Relaxed structures from a DFT study of these cases:
- a 2-atom Cu cluster on Si(100)-(2×1), with one Cl on each dimer atom
- a single Cu adatom on Si(100)-(2×1), with one Cl on each dimer atom
- a 3-atom Cu cluster on Si(100)-(2×1), with one Cl on each dimer atom
- a 4-atom Cu cluster on Si(100)-(2×1), with one Cl on each dimer atom
- a 5-atom Cu cluster on Si(100)-(2×1), with one Cl on each dimer atom
- a 6-atom Cu cluster on Si(100)-(2×1), with one Cl on each dimer atom

They can include metastable forms and reference structures, such as a clean host or a free molecule. Learned potentials proposed many of the starting structures, and made any amorphous part.

A slab (Cl8Cu3H16Si56, net moment 1 μB), relaxed in r2SCAN+rVV10 with the first 32 atoms held:
83
Lattice="10.8715 0 0 0 10.8715 0 0 0 29.4" pbc="T T F"
H 0.806 0.807 2.004
H 6.24 0.805 2
H 1.913 1.914 2.004
H 7.35 1.915 2
H 3.524 3.525 2.004
H 8.958 3.523 2
H 4.631 4.632 2.004
H 10.068 4.633 2
H 0.804 6.241 2
H 6.241 6.242 2.004
H 1.914 7.351 2
H 7.349 7.35 2.004
H 3.522 8.959 2
H 8.959 8.96 2.004
H 4.632 10.069 2
H 10.066 10.068 2.004
Si 0 0.001 2.927
Si 5.436 0.001 2.927
Si 2.718 2.719 2.927
Si 8.154 2.719 2.927
Si 0 5.437 2.927
Si 5.436 5.437 2.927
Si 2.718 8.155 2.927
Si 8.154 8.155 2.927
Si 4.077 1.36 4.286
Si 9.513 1.36 4.286
Si 1.359 4.078 4.286
Si 6.795 4.078 4.286
Si 4.077 6.796 4.286
Si 9.513 6.796 4.286
Si 1.359 9.514 4.286
Si 6.795 9.514 4.286
Si 8.142 0.008 5.626
Si 10.854 2.737 5.642
Si 2.712 5.449 5.626
Si 8.168 5.423 5.636
Si 5.401 8.19 5.639
Si 5.453 2.694 5.653
Si 0.026 8.138 5.653
Si 2.739 10.852 5.655
Si 1.357 1.362 6.943
Si 4.063 4.077 6.94
Si 6.782 6.809 6.903
Si 9.514 9.528 6.94
Si 6.778 1.297 7.051
Si 9.512 4.079 7.058
Si 1.422 6.813 7.051
Si 4.074 9.517 7.102
Si 5.405 5.481 8.226
Si 8.11 8.186 8.226
Si 0.008 0.01 8.286
Si 2.709 2.711 8.286
Si 8.117 2.691 8.409
Si 0.029 5.474 8.409
Si 2.746 8.152 8.523
Si 5.438 10.845 8.523
Si 6.688 4.121 9.594
Si 9.47 6.903 9.594
Si 9.536 1.288 9.752
Si 4.013 1.42 9.779
Si 1.432 4.055 9.752
Si 4.212 6.758 9.792
Si 6.832 9.379 9.792
Si 1.299 9.578 9.779
Cu 9.836 3.762 10.145
Si 8.224 5.367 10.772
Si 4.954 3.246 10.926
Si 10.345 8.637 10.926
Si 2.203 0.516 11.006
Si 0.502 2.217 10.993
Si 3.246 4.962 10.963
Si 8.63 10.346 10.963
Si 5.833 7.759 11.239
Cu 9.227 4.365 12.501
Cu 7.182 6.409 12.533
Cl 4.642 8.95 12.495
Cl 5.582 2.812 12.844
Cl 10.779 8.008 12.844
Cl 2.768 5.426 12.916
Cl 8.165 10.822 12.916
Cl 2.432 0.287 13.043
Cl 10.87 2.72 13.022
Cl 8.193 5.398 14.242

A slab (Cl8Cu3H16Si56), relaxed in PBEsol with the first 32 atoms held:
83
Lattice="10.8715 0 0 0 10.8715 0 0 0 29.4" pbc="T T F"
H 0.806 0.807 2.004
H 6.24 0.805 2
H 1.913 1.914 2.004
H 7.35 1.915 2
H 3.524 3.525 2.004
H 8.958 3.523 2
H 4.631 4.632 2.004
H 10.068 4.633 2
H 0.804 6.241 2
H 6.241 6.242 2.004
H 1.914 7.351 2
H 7.349 7.35 2.004
H 3.522 8.959 2
H 8.959 8.96 2.004
H 4.632 10.069 2
H 10.066 10.068 2.004
Si 0 0.001 2.927
Si 5.436 0.001 2.927
Si 2.718 2.719 2.927
Si 8.154 2.719 2.927
Si 0 5.437 2.927
Si 5.436 5.437 2.927
Si 2.718 8.155 2.927
Si 8.154 8.155 2.927
Si 4.077 1.36 4.286
Si 9.513 1.36 4.286
Si 1.359 4.078 4.286
Si 6.795 4.078 4.286
Si 4.077 6.796 4.286
Si 9.513 6.796 4.286
Si 1.359 9.514 4.286
Si 6.795 9.514 4.286
Si 8.154 0.008 5.628
Si 5.443 2.719 5.628
Si 10.85 2.739 5.639
Si 8.174 5.415 5.638
Si 2.698 5.462 5.646
Si 0.025 8.135 5.646
Si 5.42 8.162 5.628
Si 2.725 10.857 5.628
Si 1.351 1.356 6.927
Si 4.068 4.079 6.941
Si 6.791 6.787 6.927
Si 9.514 9.505 6.941
Si 6.825 1.39 7
Si 4.074 9.511 7.022
Si 9.523 4.088 7.063
Si 1.375 6.812 7.087
Si 2.705 2.711 8.248
Si 8.146 8.141 8.248
Si 5.448 0.013 8.33
Si 5.429 5.437 8.254
Si 0 10.866 8.254
Si 8.153 2.718 8.421
Si 0.01 5.447 8.446
Si 2.763 8.2 8.503
Si 9.556 1.31 9.691
Si 4.024 1.374 9.686
Si 1.409 4.019 9.704
Si 6.745 4.122 9.691
Si 9.454 6.846 9.704
Si 6.808 9.461 9.686
Si 4.143 6.731 9.755
Si 1.294 9.579 9.755
Cu 4.357 9.794 10.262
Si 4.911 3.231 10.827
Si 8.666 10.348 10.827
Si 2.119 0.557 10.935
Si 0.433 2.265 10.907
Si 3.207 4.913 10.909
Si 7.7 5.87 10.907
Si 5.993 7.556 10.934
Si 10.348 8.644 10.909
Cu 4.383 0.651 11.933
Cu 6.086 9.82 11.933
Cl 5.35 2.629 12.845
Cl 10.761 2.787 12.831
Cl 8.223 5.325 12.831
Cl 8.064 10.787 12.845
Cl 2.739 5.369 12.873
Cl 10.804 8.176 12.873
Cl 2.331 0.233 13.056
Cl 5.675 7.767 13.056

A slab (Cl8Cu3H16Si56), relaxed in rev-vdW-DF2 with the first 32 atoms held:
83
Lattice="10.8715 0 0 0 10.8715 0 0 0 29.4" pbc="T T F"
H 0.806 0.807 2.004
H 6.24 0.805 2
H 1.913 1.914 2.004
H 7.35 1.915 2
H 3.524 3.525 2.004
H 8.958 3.523 2
H 4.631 4.632 2.004
H 10.068 4.633 2
H 0.804 6.241 2
H 6.241 6.242 2.004
H 1.914 7.351 2
H 7.349 7.35 2.004
H 3.522 8.959 2
H 8.959 8.96 2.004
H 4.632 10.069 2
H 10.066 10.068 2.004
Si 0 0.001 2.927
Si 5.436 0.001 2.927
Si 2.718 2.719 2.927
Si 8.154 2.719 2.927
Si 0 5.437 2.927
Si 5.436 5.437 2.927
Si 2.718 8.155 2.927
Si 8.154 8.155 2.927
Si 4.077 1.36 4.286
Si 9.513 1.36 4.286
Si 1.359 4.078 4.286
Si 6.795 4.078 4.286
Si 4.077 6.796 4.286
Si 9.513 6.796 4.286
Si 1.359 9.514 4.286
Si 6.795 9.514 4.286
Si 8.149 0.01 5.644
Si 5.445 2.714 5.643
Si 5.419 8.166 5.642
Si 2.729 10.856 5.643
Si 10.852 2.737 5.652
Si 8.172 5.418 5.652
Si 2.7 5.459 5.657
Si 0.023 8.136 5.657
Si 1.357 1.356 6.953
Si 6.806 1.372 7.039
Si 4.07 4.077 6.964
Si 6.791 6.793 6.953
Si 9.512 9.506 6.964
Si 9.519 4.084 7.086
Si 1.376 6.812 7.103
Si 4.083 9.52 7.056
Si 2.711 2.711 8.291
Si 5.431 5.438 8.287
Si 8.145 8.147 8.292
Si 0.002 10.868 8.287
Si 5.439 0.005 8.427
Si 8.144 2.709 8.453
Si 0.011 5.448 8.472
Si 2.766 8.203 8.532
Si 9.556 1.313 9.737
Si 1.411 4.032 9.747
Si 6.748 4.121 9.738
Si 9.467 6.848 9.748
Si 4.023 1.388 9.772
Si 4.149 6.742 9.8
Si 6.822 9.46 9.772
Si 1.306 9.586 9.8
Cu 4.275 9.715 10.413
Si 4.914 3.259 10.908
Si 8.693 10.351 10.908
Si 2.097 0.571 11.013
Si 0.415 2.292 10.968
Si 3.195 4.943 10.973
Si 7.727 5.851 10.968
Si 6.005 7.534 11.013
Si 10.378 8.632 10.973
Cu 4.381 0.64 12.046
Cu 6.072 9.817 12.046
Cl 5.368 2.689 12.942
Cl 10.728 2.824 12.896
Cl 8.258 5.294 12.897
Cl 2.688 5.421 12.934
Cl 10.855 8.125 12.934
Cl 8.123 10.805 12.942
Cl 2.258 0.232 13.147
Cl 5.665 7.695 13.147

A slab (Cl8Cu3H16Si56), relaxed in PBEsol with the first 32 atoms held:
83
Lattice="10.8715 0 0 0 10.8715 0 0 0 29.4" pbc="T T F"
H 0.806 0.807 2.004
H 6.24 0.805 2
H 1.913 1.914 2.004
H 7.35 1.915 2
H 3.524 3.525 2.004
H 8.958 3.523 2
H 4.631 4.632 2.004
H 10.068 4.633 2
H 0.804 6.241 2
H 6.241 6.242 2.004
H 1.914 7.351 2
H 7.349 7.35 2.004
H 3.522 8.959 2
H 8.959 8.96 2.004
H 4.632 10.069 2
H 10.066 10.068 2.004
Si 0 0.001 2.927
Si 5.436 0.001 2.927
Si 2.718 2.719 2.927
Si 8.154 2.719 2.927
Si 0 5.437 2.927
Si 5.436 5.437 2.927
Si 2.718 8.155 2.927
Si 8.154 8.155 2.927
Si 4.077 1.36 4.286
Si 9.513 1.36 4.286
Si 1.359 4.078 4.286
Si 6.795 4.078 4.286
Si 4.077 6.796 4.286
Si 9.513 6.796 4.286
Si 1.359 9.514 4.286
Si 6.795 9.514 4.286
Si 8.145 0.009 5.649
Si 10.843 2.743 5.622
Si 8.169 5.422 5.63
Si 2.698 5.466 5.626
Si 5.426 8.166 5.618
Si 2.726 10.864 5.619
Si 5.467 2.688 5.656
Si 0.021 8.131 5.654
Si 1.331 1.354 6.896
Si 4.091 4.106 6.899
Si 6.793 6.797 6.913
Si 9.535 4.107 7.049
Si 4.054 9.49 7.004
Si 9.501 9.498 6.952
Si 6.82 1.351 7.1
Si 1.368 6.781 7.075
Si 2.646 2.793 8.139
Si 5.437 5.459 8.224
Si 0.009 10.869 8.233
Si 8.143 8.119 8.254
Si 2.749 8.143 8.432
Si 5.418 10.795 8.414
Si 8.238 2.725 8.474
Si 0.007 5.434 8.474
Si 3.965 1.549 9.562
Si 9.643 1.299 9.748
Cu 6.391 1.811 9.716
Si 1.426 4.008 9.727
Si 6.761 4.202 9.683
Si 4.178 6.762 9.712
Si 9.484 6.875 9.725
Si 1.313 9.55 9.652
Si 6.886 9.414 9.788
Si 2.27 0.487 10.738
Cu 5.227 10.799 10.843
Si 0.584 2.179 10.949
Si 4.901 3.312 10.88
Si 3.205 4.997 10.891
Si 7.724 5.924 10.928
Si 10.428 8.668 10.918
Si 8.712 10.366 10.909
Si 5.996 7.577 10.952
Cu 7.032 1.111 11.874
Cl 3.436 10.566 12.388
Cl 8.237 5.346 12.845
Cl 2.684 5.479 12.833
Cl 0.125 8.148 12.841
Cl 0.119 2.655 12.91
Cl 5.381 2.877 12.899
Cl 5.577 7.976 12.948
Cl 8.49 10.757 13.056

A slab (Cl8Cu3H16Si56), relaxed in rev-vdW-DF2 with the first 32 atoms held:
83
Lattice="10.8715 0 0 0 10.8715 0 0 0 29.4" pbc="T T F"
H 0.806 0.807 2.004
H 6.24 0.805 2
H 1.913 1.914 2.004
H 7.35 1.915 2
H 3.524 3.525 2.004
H 8.958 3.523 2
H 4.631 4.632 2.004
H 10.068 4.633 2
H 0.804 6.241 2
H 6.241 6.242 2.004
H 1.914 7.351 2
H 7.349 7.35 2.004
H 3.522 8.959 2
H 8.959 8.96 2.004
H 4.632 10.069 2
H 10.066 10.068 2.004
Si 0 0.001 2.927
Si 5.436 0.001 2.927
Si 2.718 2.719 2.927
Si 8.154 2.719 2.927
Si 0 5.437 2.927
Si 5.436 5.437 2.927
Si 2.718 8.155 2.927
Si 8.154 8.155 2.927
Si 4.077 1.36 4.286
Si 9.513 1.36 4.286
Si 1.359 4.078 4.286
Si 6.795 4.078 4.286
Si 4.077 6.796 4.286
Si 9.513 6.796 4.286
Si 1.359 9.514 4.286
Si 6.795 9.514 4.286
Si 8.144 0.014 5.646
Si 5.458 2.699 5.65
Si 10.844 2.741 5.646
Si 8.168 5.417 5.647
Si 5.42 8.173 5.648
Si 2.733 10.861 5.644
Si 2.698 5.459 5.655
Si 0.02 8.136 5.658
Si 1.338 1.352 6.938
Si 4.071 4.068 6.948
Si 6.782 6.781 6.947
Si 9.501 9.503 6.96
Si 6.802 1.353 7.076
Si 9.505 4.081 7.087
Si 1.362 6.801 7.099
Si 4.082 9.527 7.067
Si 2.676 2.725 8.266
Si 5.418 5.432 8.284
Si 8.135 8.129 8.286
Si 10.867 10.868 8.284
Si 5.442 0.008 8.487
Si 8.142 2.701 8.522
Si 10.856 5.439 8.484
Si 2.736 8.182 8.475
Si 4.145 6.775 9.747
Si 1.317 9.582 9.75
Si 9.581 1.291 9.788
Si 3.972 1.501 9.806
Si 1.391 4.028 9.756
Si 6.712 4.173 9.805
Si 9.457 6.852 9.767
Si 6.891 9.454 9.825
Cu 6.441 1.784 10.181
Si 2.174 0.517 10.988
Si 0.483 2.244 11.005
Si 3.124 5.06 10.977
Si 7.685 5.934 11.021
Si 5.956 7.623 10.994
Si 10.443 8.613 10.983
Si 8.743 10.333 11.019
Cu 5.151 10.675 10.993
Si 4.819 3.367 11.075
Cu 6.923 0.727 12.252
Cl 10.849 2.797 12.946
Cl 2.576 5.594 12.903
Cl 0.113 8.05 12.908
Cl 2.738 10.848 12.935
Cl 8.188 5.42 12.968
Cl 5.438 8.129 12.963
Cl 5.162 3.046 13.123
Cl 8.709 10.665 13.225

A slab (Cl8Cu4H16Si56), relaxed in r2SCAN+rVV10 with the first 32 atoms held:
84
Lattice="10.8715 0 0 0 10.8715 0 0 0 29.4" pbc="T T F"
H 0.806 0.807 2.004
H 6.24 0.805 2
H 1.913 1.914 2.004
H 7.35 1.915 2
H 3.524 3.525 2.004
H 8.958 3.523 2
H 4.631 4.632 2.004
H 10.068 4.633 2
H 0.804 6.241 2
H 6.241 6.242 2.004
H 1.914 7.351 2
H 7.349 7.35 2.004
H 3.522 8.959 2
H 8.959 8.96 2.004
H 4.632 10.069 2
H 10.066 10.068 2.004
Si 0 0.001 2.927
Si 5.436 0.001 2.927
Si 2.718 2.719 2.927
Si 8.154 2.719 2.927
Si 0 5.437 2.927
Si 5.436 5.437 2.927
Si 2.718 8.155 2.927
Si 8.154 8.155 2.927
Si 4.077 1.36 4.286
Si 9.513 1.36 4.286
Si 1.359 4.078 4.286
Si 6.795 4.078 4.286
Si 4.077 6.796 4.286
Si 9.513 6.796 4.286
Si 1.359 9.514 4.286
Si 6.795 9.514 4.286
Si 8.145 0.007 5.646
Si 5.442 2.71 5.645
Si 10.863 2.725 5.633
Si 2.708 5.448 5.637
Si 8.16 5.429 5.632
Si 0.011 8.144 5.637
Si 5.426 8.169 5.655
Si 2.733 10.863 5.655
Si 1.373 1.384 6.958
Si 6.804 1.369 7.037
Si 4.056 4.069 6.956
Si 9.506 4.072 7.004
Si 1.346 6.783 7.028
Si 6.82 6.81 6.958
Si 9.503 9.492 6.957
Si 4.079 9.516 7.071
Si 0.003 0.004 8.257
Si 2.648 2.793 8.336
Si 5.44 5.439 8.257
Si 8.23 8.083 8.339
Si 5.458 0.023 8.441
Si 8.167 2.733 8.423
Si 10.848 5.413 8.402
Si 2.696 8.133 8.432
Si 9.58 1.34 9.74
Si 4.021 1.43 9.689
Si 6.775 4.145 9.741
Si 4.12 6.743 9.698
Si 6.865 9.458 9.689
Si 1.305 9.556 9.7
Si 1.25 4.12 9.941
Si 9.56 6.683 9.949
Si 2.299 0.427 10.918
Si 4.915 3.241 10.896
Si 3.208 4.958 10.932
Si 5.862 7.736 10.917
Si 10.392 8.645 10.937
Si 8.676 10.353 10.895
Si 0.611 2.13 11.023
Si 7.565 6.048 11.025
Cu 9.736 4.304 11.168
Cu 0.478 5.91 11.618
Cu 9.176 2.074 11.946
Cu 7.506 3.748 11.949
Cl 5.307 8.323 12.817
Cl 2.885 10.746 12.818
Cl 8.226 0.028 12.91
Cl 5.458 2.793 12.912
Cl 2.713 5.564 12.899
Cl 0.119 8.163 12.907
Cl 0.433 2.278 13.169
Cl 7.711 5.868 13.172

A slab (Cl8Cu4H16Si56), relaxed in r2SCAN+rVV10 with the first 32 atoms held:
84
Lattice="10.8715 0 0 0 10.8715 0 0 0 29.4" pbc="T T F"
H 0.806 0.807 2.004
H 6.24 0.805 2
H 1.913 1.914 2.004
H 7.35 1.915 2
H 3.524 3.525 2.004
H 8.958 3.523 2
H 4.631 4.632 2.004
H 10.068 4.633 2
H 0.804 6.241 2
H 6.241 6.242 2.004
H 1.914 7.351 2
H 7.349 7.35 2.004
H 3.522 8.959 2
H 8.959 8.96 2.004
H 4.632 10.069 2
H 10.066 10.068 2.004
Si 0 0.001 2.927
Si 5.436 0.001 2.927
Si 2.718 2.719 2.927
Si 8.154 2.719 2.927
Si 0 5.437 2.927
Si 5.436 5.437 2.927
Si 2.718 8.155 2.927
Si 8.154 8.155 2.927
Si 4.077 1.36 4.286
Si 9.513 1.36 4.286
Si 1.359 4.078 4.286
Si 6.795 4.078 4.286
Si 4.077 6.796 4.286
Si 9.513 6.796 4.286
Si 1.359 9.514 4.286
Si 6.795 9.514 4.286
Si 8.136 0.026 5.645
Si 5.461 2.702 5.644
Si 10.847 2.736 5.636
Si 8.171 5.412 5.636
Si 5.427 8.161 5.641
Si 2.725 10.864 5.641
Si 2.708 5.453 5.652
Si 0.016 8.145 5.652
Si 1.326 1.353 6.935
Si 4.094 4.076 6.944
Si 6.787 6.763 6.935
Si 9.511 9.53 6.944
Si 4.093 9.53 7.033
Si 6.826 1.391 7.069
Si 9.496 4.061 7.054
Si 1.367 6.804 7.067
Si 2.709 2.71 8.232
Si 8.144 8.146 8.233
Si 10.837 0.026 8.317
Si 5.462 5.402 8.317
Si 5.463 0.029 8.438
Si 10.857 5.422 8.426
Si 2.748 8.185 8.43
Si 8.166 2.731 8.519
Si 4.022 1.431 9.737
Si 1.427 4.048 9.679
Si 4.157 6.784 9.699
Si 9.483 6.864 9.68
Si 6.866 9.459 9.737
Si 1.348 9.593 9.699
Si 9.569 1.357 9.861
Si 6.791 4.133 9.863
Cu 6.329 0.896 10.558
Si 0.609 2.234 10.912
Si 3.132 5.08 10.915
Si 7.668 6.046 10.912
Si 10.514 8.569 10.916
Si 2.261 0.489 10.954
Si 4.719 3.295 10.952
Si 5.924 7.698 10.954
Si 8.73 10.155 10.952
Cu 8.392 1.341 11.877
Cu 6.775 2.955 11.882
Cu 8.976 3.542 12.45
Cl 2.59 5.649 12.818
Cl 0.211 8.027 12.818
Cl 0.319 2.878 12.935
Cl 8.313 5.757 12.936
Cl 5.39 8.181 12.886
Cl 2.744 10.827 12.886
Cl 4.801 2.992 13.114
Cl 8.426 10.239 13.113

A slab (Cl8Cu4H16Si56), relaxed in r2SCAN+rVV10 with the first 32 atoms held:
84
Lattice="10.8715 0 0 0 10.8715 0 0 0 29.4" pbc="T T F"
H 0.806 0.807 2.004
H 6.24 0.805 2
H 1.913 1.914 2.004
H 7.35 1.915 2
H 3.524 3.525 2.004
H 8.958 3.523 2
H 4.631 4.632 2.004
H 10.068 4.633 2
H 0.804 6.241 2
H 6.241 6.242 2.004
H 1.914 7.351 2
H 7.349 7.35 2.004
H 3.522 8.959 2
H 8.959 8.96 2.004
H 4.632 10.069 2
H 10.066 10.068 2.004
Si 0 0.001 2.927
Si 5.436 0.001 2.927
Si 2.718 2.719 2.927
Si 8.154 2.719 2.927
Si 0 5.437 2.927
Si 5.436 5.437 2.927
Si 2.718 8.155 2.927
Si 8.154 8.155 2.927
Si 4.077 1.36 4.286
Si 9.513 1.36 4.286
Si 1.359 4.078 4.286
Si 6.795 4.078 4.286
Si 4.077 6.796 4.286
Si 9.513 6.796 4.286
Si 1.359 9.514 4.286
Si 6.795 9.514 4.286
Si 8.141 0.013 5.633
Si 5.447 2.706 5.632
Si 10.853 2.738 5.647
Si 8.173 5.418 5.648
Si 5.424 8.169 5.641
Si 2.732 10.861 5.642
Si 2.699 5.458 5.659
Si 0.021 8.136 5.659
Si 1.363 1.37 6.94
Si 4.093 4.086 6.947
Si 6.805 6.801 6.94
Si 9.521 9.53 6.948
Si 6.79 1.355 7.012
Si 4.079 9.515 7.047
Si 9.517 4.082 7.077
Si 1.361 6.797 7.099
Si 0.011 0.017 8.287
Si 2.725 2.733 8.271
Si 5.451 5.449 8.286
Si 8.166 8.162 8.272
Si 5.448 0.013 8.422
Si 8.136 2.701 8.416
Si 10.862 5.426 8.498
Si 2.74 8.176 8.472
Si 4.161 6.78 9.743
Si 1.344 9.598 9.742
Si 4.05 1.464 9.769
Si 1.451 4.049 9.752
Si 9.485 6.887 9.751
Si 6.899 9.488 9.772
Si 9.662 1.316 9.856
Si 6.751 4.23 9.853
Cu 6.132 0.701 10.617
Cu 7.815 2.386 10.628
Si 2.297 0.496 10.988
Si 0.633 2.219 10.982
Si 4.895 3.302 11.009
Si 3.203 5.027 10.984
Si 7.655 6.071 10.981
Si 5.931 7.735 10.988
Si 10.465 8.637 10.983
Si 8.74 10.328 11.009
Cu 8.821 3.39 12.45
Cu 7.093 1.635 12.649
Cl 2.621 5.584 12.886
Cl 0.15 8.053 12.885
Cl 5.382 8.234 12.916
Cl 2.799 10.819 12.915
Cl 0.201 2.755 12.993
Cl 8.19 5.638 12.992
Cl 5.08 2.943 13.107
Cl 8.381 10.508 13.111

A slab (Cl8Cu4H16Si56), relaxed in r2SCAN+rVV10 with the first 32 atoms held:
84
Lattice="10.8715 0 0 0 10.8715 0 0 0 29.4" pbc="T T F"
H 0.806 0.807 2.004
H 6.24 0.805 2
H 1.913 1.914 2.004
H 7.35 1.915 2
H 3.524 3.525 2.004
H 8.958 3.523 2
H 4.631 4.632 2.004
H 10.068 4.633 2
H 0.804 6.241 2
H 6.241 6.242 2.004
H 1.914 7.351 2
H 7.349 7.35 2.004
H 3.522 8.959 2
H 8.959 8.96 2.004
H 4.632 10.069 2
H 10.066 10.068 2.004
Si 0 0.001 2.927
Si 5.436 0.001 2.927
Si 2.718 2.719 2.927
Si 8.154 2.719 2.927
Si 0 5.437 2.927
Si 5.436 5.437 2.927
Si 2.718 8.155 2.927
Si 8.154 8.155 2.927
Si 4.077 1.36 4.286
Si 9.513 1.36 4.286
Si 1.359 4.078 4.286
Si 6.795 4.078 4.286
Si 4.077 6.796 4.286
Si 9.513 6.796 4.286
Si 1.359 9.514 4.286
Si 6.795 9.514 4.286
Si 8.147 0.014 5.625
Si 5.453 2.705 5.626
Si 10.846 2.738 5.644
Si 8.168 5.419 5.648
Si 5.419 8.168 5.639
Si 2.735 10.856 5.629
Si 2.698 5.46 5.651
Si 0.02 8.136 5.65
Si 1.357 1.354 6.927
Si 4.078 4.07 6.936
Si 9.504 9.511 6.945
Si 6.794 1.351 7.016
Si 6.787 6.792 6.954
Si 4.088 9.532 7.039
Si 9.479 4.051 7.076
Si 1.37 6.814 7.089
Si 2.702 2.72 8.266
Si 5.43 5.416 8.283
Si 8.137 8.163 8.296
Si 0.006 10.87 8.266
Si 5.453 0.021 8.441
Si 10.846 5.432 8.435
Si 8.087 2.66 8.501
Si 2.755 8.198 8.472
Si 9.546 1.282 9.735
Si 1.372 4.025 9.709
Si 4.143 6.763 9.732
Si 9.438 6.817 9.733
Si 1.31 9.57 9.749
Si 3.949 1.421 9.802
Si 6.696 4.084 9.791
Si 6.857 9.466 9.833
Cu 6.372 1.576 10.296
Cu 4.753 10.186 10.635
Si 3.086 5.057 10.945
Si 2.067 0.571 10.953
Si 0.397 2.284 10.959
Si 4.781 3.369 11.011
Si 7.677 5.862 10.978
Si 5.977 7.567 10.965
Si 10.453 8.547 10.962
Si 8.822 10.288 10.953
Cu 6.671 10.67 11.992
Cu 4.713 1.142 12.175
Cl 10.746 2.864 12.871
Cl 8.214 5.377 12.911
Cl 2.529 5.609 12.851
Cl 0.117 8.064 12.894
Cl 2.526 0.272 13.019
Cl 5.579 7.952 12.987
Cl 8.638 10.711 13.095
Cl 5.095 3.194 13.158

A slab (Cl8Cu4H16Si56), relaxed in r2SCAN+rVV10 with the first 32 atoms held:
84
Lattice="10.8715 0 0 0 10.8715 0 0 0 29.4" pbc="T T F"
H 0.806 0.807 2.004
H 6.24 0.805 2
H 1.913 1.914 2.004
H 7.35 1.915 2
H 3.524 3.525 2.004
H 8.958 3.523 2
H 4.631 4.632 2.004
H 10.068 4.633 2
H 0.804 6.241 2
H 6.241 6.242 2.004
H 1.914 7.351 2
H 7.349 7.35 2.004
H 3.522 8.959 2
H 8.959 8.96 2.004
H 4.632 10.069 2
H 10.066 10.068 2.004
Si 0 0.001 2.927
Si 5.436 0.001 2.927
Si 2.718 2.719 2.927
Si 8.154 2.719 2.927
Si 0 5.437 2.927
Si 5.436 5.437 2.927
Si 2.718 8.155 2.927
Si 8.154 8.155 2.927
Si 4.077 1.36 4.286
Si 9.513 1.36 4.286
Si 1.359 4.078 4.286
Si 6.795 4.078 4.286
Si 4.077 6.796 4.286
Si 9.513 6.796 4.286
Si 1.359 9.514 4.286
Si 6.795 9.514 4.286
Si 8.14 0.021 5.635
Si 5.449 2.707 5.644
Si 10.858 2.731 5.628
Si 8.169 5.42 5.627
Si 2.7 5.455 5.645
Si 0.023 8.129 5.643
Si 5.413 8.178 5.649
Si 2.736 10.858 5.656
Si 1.369 1.386 6.947
Si 4.069 4.079 6.945
Si 6.799 6.794 6.928
Si 9.522 9.518 6.92
Si 9.515 4.077 7.015
Si 6.8 1.362 7.053
Si 1.367 6.794 7.082
Si 4.081 9.519 7.09
Si 8.143 8.181 8.244
Si 0.017 10.87 8.245
Si 2.692 2.766 8.308
Si 5.442 5.443 8.255
Si 8.181 2.731 8.427
Si 10.852 5.417 8.416
Si 5.454 0.029 8.461
Si 2.721 8.142 8.483
Si 4.067 1.47 9.72
Si 4.175 6.758 9.742
Si 6.876 9.5 9.731
Si 1.351 9.618 9.723
Si 9.64 1.303 9.765
Si 6.776 4.202 9.764
Si 9.461 7.011 9.79
Si 1.454 4.042 9.923
Cu 10.381 5.147 10.609
Cu 8.814 3.344 10.658
Si 10.403 8.802 10.95
Si 2.347 0.476 10.96
Si 0.586 2.119 11.047
Si 5.022 3.228 10.971
Si 3.348 4.938 10.972
Si 7.64 6.035 11
Si 5.933 7.736 10.96
Si 8.655 10.434 10.973
Cu 0.74 6.001 12.384
Cu 10.374 3.882 12.458
Cl 2.941 10.696 12.826
Cl 8.081 0.051 12.894
Cl 5.513 2.669 12.897
Cl 0.085 8.247 12.922
Cl 5.379 8.276 12.872
Cl 2.965 5.477 12.997
Cl 7.821 5.704 13.05
Cl 0.287 1.976 13.246

A slab (Cl8Cu4H16Si56), relaxed in r2SCAN+rVV10 with the first 32 atoms held:
84
Lattice="10.8715 0 0 0 10.8715 0 0 0 29.4" pbc="T T F"
H 0.806 0.807 2.004
H 6.24 0.805 2
H 1.913 1.914 2.004
H 7.35 1.915 2
H 3.524 3.525 2.004
H 8.958 3.523 2
H 4.631 4.632 2.004
H 10.068 4.633 2
H 0.804 6.241 2
H 6.241 6.242 2.004
H 1.914 7.351 2
H 7.349 7.35 2.004
H 3.522 8.959 2
H 8.959 8.96 2.004
H 4.632 10.069 2
H 10.066 10.068 2.004
Si 0 0.001 2.927
Si 5.436 0.001 2.927
Si 2.718 2.719 2.927
Si 8.154 2.719 2.927
Si 0 5.437 2.927
Si 5.436 5.437 2.927
Si 2.718 8.155 2.927
Si 8.154 8.155 2.927
Si 4.077 1.36 4.286
Si 9.513 1.36 4.286
Si 1.359 4.078 4.286
Si 6.795 4.078 4.286
Si 4.077 6.796 4.286
Si 9.513 6.796 4.286
Si 1.359 9.514 4.286
Si 6.795 9.514 4.286
Si 8.14 0.013 5.625
Si 5.448 2.705 5.625
Si 10.853 2.739 5.643
Si 8.174 5.418 5.643
Si 5.423 8.168 5.639
Si 2.731 10.859 5.639
Si 2.699 5.458 5.654
Si 0.022 8.136 5.654
Si 1.36 1.368 6.938
Si 4.093 4.085 6.938
Si 6.803 6.798 6.937
Si 9.52 9.53 6.939
Si 6.794 1.36 7.008
Si 4.069 9.505 7.047
Si 9.519 4.084 7.073
Si 1.362 6.798 7.095
Si 0.003 0.02 8.281
Si 2.725 2.735 8.254
Si 5.454 5.441 8.28
Si 8.169 8.162 8.255
Si 5.445 0.01 8.405
Si 8.138 2.703 8.398
Si 10.866 5.43 8.489
Si 2.735 8.172 8.471
Si 1.461 4.053 9.742
Si 4.168 6.776 9.74
Si 9.488 6.898 9.742
Si 1.34 9.605 9.739
Si 9.666 1.322 9.848
Si 4.04 1.474 9.755
Si 6.756 4.233 9.845
Si 6.909 9.478 9.757
Cu 6.1 0.667 10.601
Cu 7.78 2.348 10.592
Si 2.293 0.506 10.973
Si 0.638 2.229 10.961
Si 4.892 3.306 10.998
Si 3.208 5.026 10.983
Si 7.665 6.076 10.961
Si 5.941 7.73 10.973
Si 10.463 8.642 10.983
Si 8.743 10.326 10.998
Cu 8.803 3.368 12.399
Cu 7.061 1.611 12.625
Cl 2.621 5.585 12.883
Cl 0.152 8.054 12.882
Cl 5.392 8.229 12.901
Cl 2.794 10.828 12.9
Cl 0.166 2.767 12.963
Cl 8.202 5.602 12.962
Cl 5.082 2.922 13.091
Cl 8.359 10.513 13.094
